Relaxed surfaces of NaPd3Pb5 (P6/mmm)

Miller indices refer to the conventional cell with roughly a = 5.7 Å, c = 8.0 Å. A slab's termination, or an adsorbate's site, needn't be the most stable one. Unless it was free, the lattice is the bulk crystal's, which may come from another functional.

A (0001) slab (4 Na, 20 Pb and 12 Pd atoms), relaxed in r2SCAN with the first 10 atoms held:
36
Lattice="5.6814 0 0 0 9.8405 0 0 0 31.3653" pbc="T T F"
Pb 2.841 1.64 13.952
Pb 0 3.28 13.952
Pb 0 6.56 13.952
Pb 2.841 8.2 13.952
Na 0 0 15.683
Na 2.841 4.92 15.683
Pb 2.841 1.64 17.413
Pb 0 3.28 17.413
Pb 0 6.56 17.413
Pb 2.841 8.2 17.413
Na 0 0 8.172
Pb 2.841 1.633 9.178
Pb 0 3.269 9.152
Pb 0 6.572 9.152
Pb 2.841 8.207 9.178
Pd 1.419 2.469 11.526
Pd 4.262 2.469 11.526
Pd 0 4.92 11.471
Pd 1.419 7.372 11.526
Pd 4.262 7.372 11.526
Pd 2.841 0 11.551
Pb 2.841 4.92 11.644
Pb 0 0 11.816
Pb 2.841 4.92 19.55
Pb 0 0 19.721
Pd 1.421 2.452 19.839
Pd 4.26 2.452 19.839
Pd 0 4.92 19.814
Pd 1.421 7.389 19.839
Pd 4.26 7.389 19.839
Pd 2.841 0 19.894
Pb 2.841 1.652 22.213
Pb 0 3.287 22.187
Pb 0 6.553 22.187
Pb 2.841 8.189 22.213
Na 2.841 4.92 23.193

A (0001) slab (2 Na, 10 Pb and 6 Pd atoms), relaxed in r2SCAN with the first 5 atoms held:
18
Lattice="5.6814 0 0 -2.8407 4.9203 0 0 0 29.6348" pbc="T T F"
Pb 2.841 1.64 13.952
Pb 0 3.28 13.952
Na 0 0 15.683
Pb 2.841 1.64 17.413
Pb 0 3.28 17.413
Na 0 0 8.376
Pb 2.841 1.64 9.166
Pb 0 3.28 9.166
Pd 2.841 0 11.514
Pd -1.42 2.46 11.514
Pd 1.42 2.46 11.514
Pb 0 0 11.94
Pb 0 0 19.693
Pd 2.841 0 19.842
Pd -1.42 2.46 19.842
Pd 1.42 2.46 19.842
Pb 2.841 1.64 22.196
Pb 0 3.28 22.196
